Relaxed structures from a DFT study of the (10-11)[1-210] symmetric tilt grain boundary in hcp Hf

They can include metastable forms and reference structures, such as a clean host or a free molecule. Learned potentials proposed many of the starting structures, and made any amorphous part.

One form of the boundary (Hf20), relaxed in r2SCAN:
{"group": "Cmcm", "cell": {"a": 3.198, "b": 11.513, "c": 24.463}, "sites": [["Hf", "4c", 0, 0.3242, 0.75], ["Hf", "4c", 0, 0.4097, 0.25], ["Hf", "8f", 0, 0.0562, 0.1566], ["Hf", "8f", 0, 0.175, 0.0424], ["Hf", "8f", 0, 0.2079, 0.6416], ["Hf", "8f", 0, 0.442, 0.0573]]}

The cleaved cell (Hf20, net moment 1.4 μB), relaxed in r2SCAN:
20
Lattice="3.1985 0 0 -1.5992 5.7567 0 0 0 37.4625" pbc="T T F"
Hf -0.002 0.677 7.657
Hf 1.598 3.266 8.052
Hf -0.002 5.147 9.972
Hf -0.002 2.038 10.375
Hf 1.598 3.752 12.444
Hf 1.598 0.675 12.806
Hf -0.002 2.411 14.861
Hf 1.598 5.127 15.234
Hf 1.598 1.058 17.516
Hf -0.002 3.751 17.516
Hf 1.598 5.127 19.797
Hf -0.002 2.41 20.166
Hf 1.598 0.676 22.222
Hf 1.598 3.754 22.6
Hf -0.002 2 24.653
Hf -0.002 5.091 25.033
Hf 1.598 3.358 27.084
Hf -0.002 0.716 27.498
Hf -0.002 4.592 29.411
Hf 1.598 2.007 29.805

The cleaved cell (Hf20, net moment 1.5 μB), relaxed in r2SCAN:
20
Lattice="3.1985 0 0 -1.5992 5.7567 0 0 0 37.4625" pbc="T T F"
Hf -0.002 5.042 7.649
Hf -0.002 1.892 8.023
Hf 1.598 3.754 9.966
Hf 1.598 0.658 10.355
Hf -0.002 2.361 12.434
Hf 1.598 5.074 12.788
Hf 1.598 1.03 15.038
Hf -0.002 3.723 15.084
Hf 1.598 5.108 17.362
Hf -0.002 2.393 17.728
Hf 1.598 0.659 19.793
Hf 1.598 3.734 20.147
Hf -0.002 2.006 22.232
Hf -0.002 5.081 22.586
Hf 1.598 3.338 24.643
Hf -0.002 0.612 25.022
Hf 1.598 2.031 27.319
Hf -0.002 4.774 27.417
Hf -0.002 0.806 29.511
Hf 1.598 3.555 29.813
